Relaxed structures from a DFT study of an O vacancy holding one H in amorphous Ga-Zn oxide (Ga:Zn = 1:1)

They can include metastable forms and reference structures, such as a clean host or a free molecule. Learned potentials proposed many of the starting structures, and made any amorphous part.

A periodic cell (Ga36HO89Zn36, charge +1), relaxed in r2SCAN:
162
Lattice="12.6973 0 0 0 12.6973 0 0 0 12.6973" pbc="T T T"
O 8.003 1.056 0.021
O 0.242 12.007 0.022
Zn 7.053 7.232 0.136
O 5.396 0.949 0.236
O 0.38 7.25 0.243
Zn 6.611 2.499 0.387
O 7.386 11.332 0.882
Ga 0.532 5.52 0.96
Zn 11.931 8.751 1.193
O 3.148 11.53 1.206
O 7.944 8.492 1.363
O 10.349 12.513 1.376
Ga 8.496 0.04 1.49
Zn 4.067 0.571 1.493
O 5.811 6.247 1.491
Zn 10.013 4.623 1.587
Ga 11.321 1.528 1.659
Zn 1.212 11.635 1.739
O 2.928 8.036 1.802
O 0.443 1.757 1.937
O 7.08 3.38 2.048
Ga 6.951 9.892 1.999
Zn 1.973 2.905 2.069
O 1.879 4.824 2.055
O 11.781 5.372 2.109
O 0.502 9.854 2.075
O 8.634 5.833 2.316
O 10.225 2.857 2.412
Ga 6.898 5.147 2.497
Zn 4.629 7.498 2.525
O 10.725 8 2.546
O 5.307 9.348 2.51
O 3.456 1.934 2.721
Ga 8.944 7.636 2.65
Ga 1.705 8.785 2.907
Zn 3.962 10.669 2.967
O 7.894 0.692 3.077
O 4.935 12.361 3.31
Ga 11.725 6.691 3.367
O 0.815 7.262 3.528
O 7.801 10.53 3.502
Ga 7.356 2.386 3.553
Ga 2.016 5.793 3.603
O 1.617 12.273 3.568
O 11.282 0.851 3.792
Zn 0.563 1.139 3.814
O 3.698 6.382 3.98
Zn 6.72 12.093 3.967
Ga 4.283 1.205 4.185
Ga 10.311 2.408 4.209
O 2.596 9.807 4.186
O 6.426 5.154 4.255
O 8.393 7.967 4.441
O 5.813 2.261 4.591
O 8.618 2.884 4.806
Zn 10.78 11.948 4.834
Ga 1.428 11.06 4.899
O 1.14 5.103 5.062
O 11.195 6.454 5.07
Ga 8.133 9.793 5.148
O 1.515 2.061 5.201
Zn 7.267 6.501 5.246
O 12.364 10.821 5.249
O 11.449 3.268 5.477
Zn 5.583 3.95 5.508
O 9.872 10.267 5.569
Ga 0.619 3.526 5.787
Ga 3.908 6.528 5.79
O 7.033 11.583 5.839
O 4.019 0.631 5.899
Zn 9.793 7.492 5.9
O 9.78 0.508 6.022
O 5.545 7.407 5.989
Zn 0.384 6.679 6.083
Zn 10.521 4.883 6.394
O 8.753 5.929 6.431
H 4.261 10.144 6.362
O 2.399 7.209 6.53
Ga 11.505 9.72 6.51
O 4.202 4.852 6.624
Zn 2.297 1.069 6.653
Zn 7.959 2.735 6.66
Zn 5.574 0.054 6.803
O 1.803 11.685 6.794
Ga 8.363 12.444 6.838
Zn 10.928 1.772 6.902
O 7.701 8.994 6.897
O 0.033 8.406 7.023
O 6.691 4.079 7.33
O 7.15 1.077 7.47
O 9.715 3.218 7.484
Ga 6.173 8.189 7.479
Ga 3.347 10.715 7.468
O 12.501 1.002 7.62
O 0.929 3.626 7.599
O 11.797 5.886 7.576
O 10.25 8.405 7.604
O 11.461 10.933 7.911
Ga 0.248 11.963 7.923
Zn 8.021 5.48 8.096
Ga 5.281 4.993 8.151
Ga 2.292 7.779 8.24
Ga 8.947 9.564 8.199
O 8.632 11.366 8.252
Zn 2.719 3.56 8.416
O 2.579 1.542 8.547
Ga 11.792 7.592 8.543
O 4.476 11.892 8.499
O 6.335 6.546 8.59
O 2.514 9.564 8.609
Zn 0.401 2.204 8.982
Zn 12.688 4.959 8.991
O 5.727 9.088 9.027
O 3.767 6.932 9.113
Ga 9.656 3.304 9.308
O 1.049 6.931 9.358
Zn 7.008 1.24 9.457
O 4.289 4.18 9.45
Ga 3.713 0.542 9.605
O 8.781 4.87 9.71
Zn 5.643 10.835 9.824
O 0.531 11.677 9.763
O 8.784 1.84 9.929
O 11.433 3.44 9.881
O 12.258 8.98 9.948
Zn 11.23 10.608 9.85
O 5.175 1.584 10.025
O 1.594 4.283 9.97
Ga 5.289 7.528 9.965
O 9.248 9.63 10.033
Zn 1.325 9.853 10.125
O 11.172 6.546 10.166
Zn 8.74 11.559 10.2
Zn 2.635 5.892 10.333
O 6.985 12.178 10.469
O 0.705 1.789 10.854
Ga 4.692 3.089 10.986
Ga 9.663 5.86 10.994
O 10.417 12.063 11.041
Zn 12.601 7.442 11.119
O 2.853 12.402 11.058
Ga 1.008 0.043 11.216
Ga 1.67 3.257 11.49
Zn 9.544 1.201 11.56
O 5.533 7.223 11.673
O 2.393 9.496 11.682
O 5.181 10.846 11.734
Ga 11.473 3.466 11.76
O 8.651 7.146 11.751
Zn 9.504 8.794 11.76
O 5.861 3.982 12.043
O 3.256 2.792 12.096
O 2.931 6.012 12.192
Ga 3.423 10.924 12.179
O 10.173 4.654 12.304
Ga 6.372 12.267 12.262
O 11.04 1.893 12.526
O 0.356 4.125 12.459
Zn 4.765 5.551 12.582
Zn 2.478 7.832 12.671
O 10.835 9.744 12.673
Ga 11.139 11.545 12.685

A periodic cell (Ga36HO89Zn36, charge +1), relaxed in HSE06:
162
Lattice="12.6973 0 0 0 12.6973 0 0 0 12.6973" pbc="T T T"
O 7.999 1.046 0.023
O 0.236 12.014 0.023
Zn 7.079 7.235 0.13
O 0.382 7.237 0.238
O 5.401 0.934 0.251
Zn 6.602 2.495 0.387
O 7.382 11.327 0.891
Ga 0.524 5.515 0.965
Zn 11.925 8.751 1.197
O 3.147 11.523 1.207
O 7.944 8.491 1.379
O 10.342 12.523 1.371
Ga 8.491 0.037 1.488
Zn 4.074 0.558 1.509
O 5.821 6.247 1.484
Zn 10.014 4.627 1.583
Ga 11.316 1.537 1.661
Zn 1.214 11.61 1.738
O 2.931 8.054 1.811
O 0.427 1.784 1.953
O 7.077 3.381 2.049
Ga 6.955 9.889 2.007
Zn 1.975 2.908 2.082
O 1.869 4.828 2.061
O 11.78 5.377 2.11
O 0.502 9.838 2.086
O 8.633 5.835 2.309
O 10.225 2.862 2.415
Ga 6.901 5.148 2.49
Zn 4.63 7.495 2.519
O 10.726 7.989 2.549
O 5.315 9.346 2.516
O 3.452 1.927 2.731
Ga 8.947 7.632 2.651
Ga 1.704 8.777 2.92
Zn 3.968 10.659 2.974
O 7.88 0.691 3.067
O 4.93 12.358 3.326
Ga 11.729 6.689 3.37
Ga 7.356 2.384 3.547
O 0.817 7.254 3.531
O 7.789 10.522 3.518
Ga 2.013 5.786 3.611
O 1.592 12.265 3.567
O 11.266 0.853 3.795
Zn 0.549 1.132 3.813
O 3.689 6.383 3.98
Zn 6.722 12.092 3.973
Ga 4.293 1.21 4.187
Ga 10.309 2.412 4.206
O 6.433 5.172 4.243
O 2.584 9.811 4.191
O 8.404 7.963 4.44
O 5.813 2.273 4.577
O 8.614 2.868 4.803
Zn 10.773 11.946 4.84
Ga 1.417 11.059 4.897
O 1.139 5.092 5.064
O 11.2 6.452 5.067
Ga 8.145 9.779 5.146
O 1.486 2.055 5.213
Zn 7.272 6.507 5.249
O 12.36 10.819 5.251
O 11.44 3.266 5.481
Zn 5.583 3.967 5.485
O 9.875 10.252 5.574
Ga 0.608 3.524 5.795
Ga 3.913 6.546 5.783
O 7.022 11.595 5.847
O 4.028 0.659 5.903
Zn 9.8 7.484 5.904
O 9.769 0.5 6.026
O 5.543 7.429 5.986
Zn 0.384 6.677 6.084
Zn 10.519 4.883 6.4
O 8.754 5.931 6.44
H 4.255 10.157 6.356
O 2.405 7.211 6.531
Ga 11.513 9.722 6.513
Zn 2.3 1.067 6.648
O 4.213 4.873 6.602
Zn 7.958 2.734 6.663
Zn 5.569 0.05 6.81
O 1.794 11.687 6.795
Ga 8.351 12.448 6.84
Zn 10.915 1.766 6.897
O 7.704 9.001 6.895
O 0.03 8.406 7.022
O 6.687 4.083 7.319
O 7.149 1.077 7.48
O 9.71 3.215 7.496
Ga 6.177 8.198 7.475
Ga 3.336 10.719 7.469
O 12.475 0.997 7.644
O 0.918 3.622 7.604
O 11.801 5.894 7.574
O 10.258 8.407 7.602
O 11.472 10.929 7.912
Ga 0.247 11.969 7.93
Ga 5.275 4.994 8.129
Zn 8.01 5.472 8.101
Ga 2.3 7.776 8.237
Ga 8.962 9.574 8.18
O 8.646 11.369 8.242
Zn 2.707 3.543 8.43
O 2.576 1.534 8.548
Ga 11.799 7.597 8.539
O 4.464 11.889 8.505
O 6.328 6.546 8.57
O 2.511 9.559 8.6
Zn 0.38 2.207 8.989
Zn 12.683 4.965 8.993
O 5.73 9.083 9.023
O 3.771 6.936 9.111
Ga 9.653 3.304 9.316
O 4.294 4.176 9.427
O 1.059 6.936 9.355
Zn 7.008 1.236 9.467
Ga 3.707 0.541 9.608
O 8.794 4.876 9.71
Zn 11.236 10.608 9.848
Zn 5.634 10.831 9.829
O 0.531 11.676 9.766
O 8.779 1.853 9.947
O 11.429 3.437 9.888
O 12.259 8.973 9.949
O 5.167 1.581 10.023
O 1.594 4.285 9.97
Ga 5.297 7.521 9.95
O 9.252 9.635 10.013
Zn 1.329 9.85 10.122
O 11.184 6.536 10.157
Zn 8.739 11.556 10.187
Zn 2.637 5.893 10.328
O 6.985 12.169 10.477
O 0.707 1.787 10.857
Ga 4.691 3.095 10.966
Ga 9.678 5.858 10.993
O 10.409 12.057 11.048
Zn 12.611 7.428 11.109
O 2.846 12.401 11.057
Ga 1.005 0.042 11.218
Ga 1.668 3.256 11.482
Zn 9.544 1.199 11.571
O 5.579 7.213 11.646
Zn 9.521 8.807 11.732
O 2.395 9.501 11.682
O 5.173 10.853 11.735
Ga 11.48 3.466 11.763
O 8.694 7.147 11.768
O 5.862 3.97 12.026
O 3.257 2.8 12.068
O 2.962 6.034 12.176
Ga 3.419 10.928 12.179
O 10.185 4.653 12.299
Ga 6.372 12.26 12.267
O 11.039 1.901 12.532
O 0.361 4.129 12.454
Zn 4.793 5.559 12.566
Zn 2.477 7.836 12.686
O 10.839 9.752 12.676
Ga 11.137 11.551 12.689

A periodic cell (Ga36HO89Zn36, net moment 1 μB), relaxed in r2SCAN:
162
Lattice="12.6973 0 0 0 12.6973 0 0 0 12.6973" pbc="T T T"
O 8.055 1.089 0.044
O 0.221 12.009 0.007
O 5.445 0.945 0.224
O 0.417 7.248 0.22
Zn 7.122 7.181 0.151
Zn 6.67 2.497 0.435
O 7.392 11.316 0.858
Ga 0.545 5.523 0.951
Zn 11.978 8.751 1.178
O 3.132 11.507 1.185
O 8.04 8.486 1.326
O 10.349 12.466 1.366
Ga 8.496 0.03 1.486
Zn 4.134 0.556 1.463
Zn 10.052 4.603 1.537
O 5.855 6.228 1.526
Ga 11.342 1.453 1.601
Zn 1.236 11.684 1.7
O 2.971 8.143 1.793
O 0.476 1.566 1.931
Zn 1.944 2.864 1.948
Ga 6.999 9.851 1.959
O 1.876 4.791 2.058
O 11.803 5.355 2.107
O 0.492 9.931 2.108
O 7.027 3.332 2.151
O 10.315 2.836 2.34
O 8.648 5.772 2.265
Zn 4.624 7.431 2.54
O 10.766 7.969 2.518
O 5.382 9.256 2.496
Ga 6.909 5.113 2.567
Ga 8.991 7.561 2.614
O 3.381 1.866 2.666
Zn 3.97 10.509 2.84
Ga 1.681 8.799 2.893
O 7.846 0.649 3.058
O 4.781 12.256 3.281
Ga 11.743 6.666 3.377
O 0.833 7.245 3.456
O 7.772 10.536 3.482
Ga 7.352 2.323 3.646
Ga 2.021 5.768 3.602
O 11.264 0.841 3.795
O 1.851 12.381 3.755
Zn 0.493 1.111 3.857
Zn 6.597 12.075 3.905
O 3.677 6.384 4.036
Ga 3.503 0.716 4.088
Ga 10.38 2.47 4.144
O 2.569 9.799 4.18
O 6.409 5.176 4.311
O 8.433 7.872 4.386
O 8.717 2.891 4.77
Zn 10.705 11.962 4.797
O 5.99 2.173 4.867
Ga 8.207 9.679 5.017
Ga 1.487 11.052 5.007
O 1.147 5.127 5.072
O 11.21 6.428 5.075
O 1.511 2.049 5.185
O 12.394 10.921 5.212
O 11.504 3.258 5.445
Zn 7.218 6.521 5.388
O 9.924 10.211 5.398
Zn 5.602 3.922 5.56
Ga 0.653 3.539 5.786
O 6.894 11.806 5.776
O 3.868 0.629 5.864
Ga 3.879 6.449 5.876
Zn 9.805 7.455 5.945
O 9.755 0.399 6.099
Zn 5.719 0.71 6.239
Zn 0.383 6.686 6.155
O 5.518 7.277 6.158
H 4.032 10.406 6.167
Zn 10.562 4.854 6.398
O 8.791 5.85 6.402
Ga 11.447 9.831 6.433
Zn 8.035 2.768 6.628
O 2.365 7.161 6.631
O 4.171 4.772 6.739
O 7.542 9.077 6.652
Zn 2.217 1.114 6.758
Zn 10.916 1.706 6.859
O 1.742 11.728 6.857
Ga 8.258 12.393 6.866
O 12.45 8.405 6.955
Ga 5.756 8.844 7.137
O 6.721 4.04 7.315
O 7.208 1.162 7.492
O 9.8 3.203 7.465
Ga 3.354 10.81 7.497
O 12.525 1.044 7.631
O 0.975 3.664 7.586
O 11.813 5.909 7.61
O 9.905 8.303 7.738
O 11.396 10.973 7.882
Ga 0.191 11.989 7.965
Zn 8.088 5.49 8.102
Ga 5.367 4.943 8.222
O 8.465 11.232 8.234
Ga 2.463 7.77 8.343
Ga 8.466 9.37 8.347
Zn 2.781 3.608 8.375
Ga 11.529 7.63 8.51
O 2.475 9.581 8.544
O 2.612 1.587 8.601
O 4.386 11.774 8.707
O 6.487 6.264 8.821
Zn 0.391 2.296 8.985
Zn 0.09 5.094 9.046
O 6.421 9.071 9.069
O 3.99 7.077 9.166
Ga 9.721 3.262 9.288
Zn 7 1.245 9.439
O 4.292 4.211 9.536
O 1.27 6.918 9.494
Ga 3.723 0.533 9.644
O 8.897 4.834 9.696
O 12.227 8.937 9.85
Zn 11.086 10.492 9.77
Zn 5.71 10.777 9.808
O 0.516 11.674 9.772
O 8.819 1.81 9.899
O 11.498 3.424 9.863
Ga 5.665 7.501 9.888
O 1.65 4.307 9.975
O 5.18 1.592 10.054
O 9.201 9.62 10.1
Zn 1.288 9.847 10.063
Zn 8.735 11.567 10.141
O 11.254 6.508 10.16
Zn 2.874 5.868 10.327
O 6.994 12.197 10.481
O 0.719 1.817 10.86
Ga 4.72 3.08 11.042
Ga 9.748 5.81 10.992
Zn 0.039 7.431 11.04
O 10.411 12.041 11.005
O 2.828 12.46 11.125
Ga 0.981 0.06 11.206
Zn 9.552 1.176 11.535
Ga 1.73 3.268 11.468
Ga 11.557 3.394 11.734
O 5.644 7.273 11.659
O 2.338 9.505 11.656
O 5.161 10.831 11.725
O 8.747 7.066 11.802
Zn 9.473 8.78 11.815
O 5.913 3.966 12.081
Ga 3.391 10.926 12.13
O 3.279 2.799 12.162
O 3.028 6.027 12.214
Ga 6.362 12.234 12.24
O 10.263 4.589 12.283
O 11.088 1.821 12.481
O 0.41 4.07 12.504
Zn 4.873 5.591 12.555
Zn 2.537 7.838 12.647
Ga 11.131 11.518 12.64
O 10.87 9.717 12.657

A periodic cell (Ga36HO89Zn36, net moment 1 μB), relaxed in HSE06:
162
Lattice="12.6973 0 0 0 12.6973 0 0 0 12.6973" pbc="T T T"
O 0.217 12.021 0.01
O 8.052 1.083 0.053
Zn 7.146 7.188 0.144
O 5.45 0.927 0.234
O 0.418 7.235 0.217
Zn 6.658 2.492 0.437
O 7.391 11.312 0.87
Ga 0.539 5.518 0.956
Zn 11.969 8.745 1.183
O 3.135 11.498 1.178
O 8.037 8.483 1.345
O 10.346 12.479 1.364
Ga 8.492 0.029 1.488
Zn 4.14 0.544 1.475
Zn 10.054 4.601 1.536
O 5.863 6.228 1.517
Ga 11.341 1.465 1.603
Zn 1.244 11.632 1.677
O 2.974 8.159 1.804
O 0.461 1.606 1.946
Zn 1.951 2.869 1.967
Ga 7.006 9.848 1.973
O 1.868 4.796 2.065
O 11.803 5.355 2.11
O 0.491 9.908 2.118
O 7.018 3.329 2.155
O 10.314 2.836 2.347
O 8.645 5.766 2.256
Zn 4.629 7.429 2.536
O 10.766 7.951 2.519
O 5.389 9.255 2.499
Ga 6.909 5.111 2.556
Ga 8.995 7.547 2.61
O 3.382 1.859 2.672
Zn 3.973 10.498 2.846
Ga 1.68 8.786 2.91
O 7.833 0.646 3.053
O 4.776 12.248 3.287
Ga 11.745 6.659 3.382
O 0.833 7.236 3.463
O 7.766 10.527 3.503
Ga 7.354 2.32 3.644
Ga 2.018 5.761 3.612
O 11.26 0.841 3.802
O 1.854 12.38 3.763
Zn 0.491 1.103 3.852
Zn 6.597 12.071 3.915
O 3.669 6.385 4.034
Ga 3.5 0.704 4.086
Ga 10.382 2.467 4.144
O 2.56 9.8 4.184
O 6.412 5.195 4.294
O 8.45 7.854 4.383
O 8.72 2.874 4.766
Zn 10.706 11.958 4.801
O 6 2.191 4.868
Ga 8.243 9.646 5.002
Ga 1.496 11.058 5.015
O 1.143 5.115 5.074
O 11.215 6.418 5.073
O 1.485 2.046 5.196
O 12.406 10.927 5.212
Zn 7.222 6.521 5.387
O 9.952 10.182 5.385
O 11.495 3.253 5.452
Zn 5.598 3.943 5.535
Ga 0.641 3.535 5.795
O 6.861 11.845 5.789
O 3.863 0.656 5.857
Ga 3.886 6.476 5.867
Zn 9.819 7.436 5.96
O 9.742 0.381 6.101
O 5.519 7.315 6.133
Zn 5.714 0.74 6.242
Zn 0.382 6.681 6.158
H 4.001 10.415 6.155
Zn 10.557 4.845 6.404
O 8.789 5.845 6.409
Ga 11.47 9.839 6.426
Zn 8.03 2.773 6.626
O 2.37 7.168 6.627
O 7.551 9.104 6.639
O 4.186 4.803 6.711
Zn 2.217 1.114 6.755
Zn 10.895 1.693 6.86
O 1.737 11.734 6.865
Ga 8.236 12.401 6.866
O 12.43 8.396 6.953
Ga 5.769 8.867 7.122
O 6.716 4.043 7.303
O 7.21 1.173 7.507
O 9.793 3.195 7.478
Ga 3.347 10.809 7.505
O 0.969 3.657 7.592
O 11.81 5.911 7.61
O 12.497 1.04 7.654
O 9.892 8.285 7.753
O 11.412 10.966 7.879
Ga 0.192 11.996 7.974
Zn 8.077 5.481 8.108
Ga 5.359 4.942 8.198
O 8.47 11.237 8.225
Ga 2.466 7.771 8.337
Ga 8.474 9.38 8.334
Zn 2.765 3.585 8.402
Ga 11.522 7.631 8.51
O 2.461 9.578 8.534
O 2.613 1.575 8.601
O 4.374 11.764 8.718
O 6.47 6.266 8.791
Zn 0.363 2.298 8.991
Zn 0.09 5.1 9.045
O 6.428 9.073 9.054
O 3.988 7.093 9.167
Ga 9.715 3.265 9.297
Zn 7.001 1.248 9.451
O 4.295 4.207 9.513
O 1.276 6.92 9.487
Ga 3.721 0.529 9.647
O 8.904 4.842 9.699
Zn 11.093 10.493 9.764
Zn 5.714 10.777 9.808
O 0.511 11.673 9.778
O 8.814 1.827 9.924
O 11.49 3.422 9.872
Ga 5.669 7.503 9.866
O 12.224 8.93 9.852
O 1.651 4.312 9.978
O 5.172 1.591 10.052
O 9.205 9.632 10.086
Zn 1.287 9.844 10.061
Zn 8.736 11.571 10.129
O 11.258 6.501 10.156
Zn 2.873 5.879 10.325
O 6.997 12.194 10.491
O 0.721 1.815 10.861
Ga 4.717 3.086 11.024
Ga 9.758 5.809 10.995
Zn 0.042 7.418 11.034
O 10.404 12.039 11.013
O 2.822 12.455 11.122
Ga 0.98 0.06 11.207
Ga 1.724 3.268 11.462
Zn 9.55 1.178 11.551
O 5.69 7.265 11.63
Ga 11.56 3.397 11.738
O 2.339 9.509 11.657
O 5.161 10.831 11.722
O 8.792 7.073 11.825
Zn 9.495 8.793 11.787
O 3.279 2.806 12.135
O 5.912 3.954 12.064
Ga 3.394 10.926 12.123
O 3.058 6.048 12.202
Ga 6.365 12.223 12.246
O 10.267 4.586 12.281
O 11.09 1.83 12.486
O 0.412 4.08 12.494
Zn 4.901 5.601 12.537
Ga 11.128 11.527 12.644
Zn 2.537 7.842 12.664
O 10.875 9.729 12.663

A periodic cell (Ga36HO89Zn36, charge -1), relaxed in r2SCAN:
162
Lattice="12.6973 0 0 0 12.6973 0 0 0 12.6973" pbc="T T T"
O 10.875 9.7 0
O 8.141 1.2 0.104
O 5.493 1.059 0.221
Zn 7.065 7.239 0.173
O 0.395 7.251 0.222
Zn 6.751 2.559 0.478
Zn 3.721 1.055 0.858
O 7.391 11.368 0.857
Ga 0.556 5.535 0.96
O 2.993 11.938 0.955
Zn 11.989 8.76 1.231
O 8.038 8.51 1.335
O 10.37 12.472 1.377
Ga 8.52 0.059 1.48
O 5.867 6.2 1.547
Ga 11.331 1.472 1.601
Zn 10.045 4.648 1.589
Zn 1.272 11.656 1.695
O 2.871 7.914 1.872
Ga 6.954 9.873 1.921
O 0.443 1.592 1.997
O 1.838 4.812 2.131
O 11.804 5.409 2.119
O 0.557 9.916 2.137
Zn 1.834 2.909 2.211
O 7.072 3.394 2.203
O 5.328 9.172 2.299
O 10.337 2.866 2.371
O 8.674 5.831 2.364
Zn 4.6 7.347 2.53
O 3.366 1.865 2.603
O 10.749 8.025 2.585
Ga 6.94 5.168 2.652
Ga 8.959 7.646 2.691
Ga 1.722 8.794 2.961
O 7.933 0.7 3.076
O 4.871 12.041 3.294
Ga 11.704 6.692 3.419
O 7.767 10.53 3.429
O 0.778 7.305 3.596
Zn 4.377 10.214 3.615
Ga 7.403 2.361 3.672
Ga 1.97 5.83 3.652
O 1.851 12.312 3.743
Ga 3.585 0.536 3.845
O 11.246 0.835 3.835
Zn 6.684 12.127 3.848
Zn 0.482 1.028 3.902
O 3.64 6.371 4.114
Ga 10.402 2.48 4.172
O 2.585 9.707 4.343
O 6.383 5.266 4.38
O 8.365 7.963 4.454
O 8.752 2.923 4.811
Zn 10.654 11.991 4.827
O 6.056 2.207 4.905
H 5.448 9.675 4.864
O 1.099 5.122 5.1
O 11.118 6.392 5.092
Ga 8.079 9.82 5.091
Ga 1.503 11.034 5.057
O 1.493 2.037 5.189
O 12.397 10.951 5.232
O 9.853 10.272 5.431
O 11.508 3.248 5.487
Zn 7.096 6.668 5.496
Zn 5.648 3.957 5.61
O 3.926 0.506 5.667
O 7.052 11.77 5.717
Ga 0.65 3.52 5.815
Ga 3.794 6.415 5.96
Zn 9.719 7.472 5.957
O 9.773 0.424 6.182
Zn 5.747 0.668 6.167
Zn 0.291 6.667 6.196
O 5.355 7.347 6.243
Zn 10.496 4.854 6.4
O 8.706 5.851 6.402
Ga 5.393 9.217 6.448
Ga 11.394 9.874 6.414
Zn 2.356 1.028 6.634
Zn 8.032 2.746 6.665
O 2.261 7.097 6.724
O 7.296 9.159 6.66
O 4.153 4.746 6.821
Zn 10.973 1.704 6.912
O 12.234 8.363 6.937
O 1.901 11.588 6.874
Ga 8.297 12.375 6.938
O 6.707 4.012 7.372
O 7.178 1.12 7.487
O 9.805 3.195 7.483
O 12.6 0.992 7.622
O 0.97 3.686 7.615
Ga 3.558 10.518 7.577
O 11.74 5.892 7.665
O 9.676 8.236 7.796
O 11.428 10.995 7.868
Ga 0.292 11.928 7.949
Zn 8.086 5.519 8.129
Ga 5.374 4.935 8.299
O 8.413 11.194 8.293
Zn 2.819 3.599 8.351
Ga 2.421 7.695 8.44
Ga 8.217 9.315 8.409
O 2.681 1.58 8.464
Ga 11.34 7.614 8.53
O 2.426 9.505 8.637
O 4.459 11.731 8.689
O 6.492 6.24 8.896
Zn 0.456 2.264 8.966
Zn 0.13 5.078 9.036
O 3.974 7.024 9.213
Ga 9.736 3.271 9.303
O 6.482 9.111 9.29
Zn 7.021 1.216 9.446
Ga 3.742 0.506 9.532
O 4.3 4.175 9.602
O 1.249 6.819 9.592
O 8.864 4.812 9.725
Zn 11.043 10.476 9.718
O 12.193 8.909 9.824
O 0.479 11.625 9.778
O 8.833 1.808 9.891
O 11.512 3.442 9.885
Ga 5.661 7.544 9.876
Zn 5.741 10.788 9.878
O 5.183 1.565 10.014
O 1.692 4.223 10.004
O 9.219 9.596 10.126
Zn 1.244 9.814 10.14
O 11.139 6.555 10.196
Zn 8.693 11.487 10.217
Zn 2.893 5.8 10.39
O 7.005 12.233 10.565
O 0.737 1.775 10.836
Ga 9.674 5.806 11.032
Zn 12.663 7.417 11.046
O 10.384 12.035 11.023
O 2.816 12.442 10.971
Ga 4.757 3.009 11.06
Ga 0.975 0.016 11.193
Zn 9.574 1.165 11.521
Ga 1.722 3.205 11.508
O 5.599 7.262 11.664
O 2.326 9.52 11.735
Ga 11.542 3.431 11.754
Zn 9.477 8.762 11.834
O 5.132 10.867 11.778
O 8.698 7.064 11.853
O 5.883 3.955 12.108
Ga 3.357 10.995 12.135
O 3.278 2.621 12.169
O 10.249 4.61 12.327
O 3.005 5.983 12.279
Ga 6.293 12.265 12.298
O 11.111 1.84 12.482
O 0.421 4.064 12.524
Zn 4.882 5.595 12.554
Ga 11.123 11.504 12.639
Zn 2.523 7.827 12.677
O 0.2 12.001 12.696
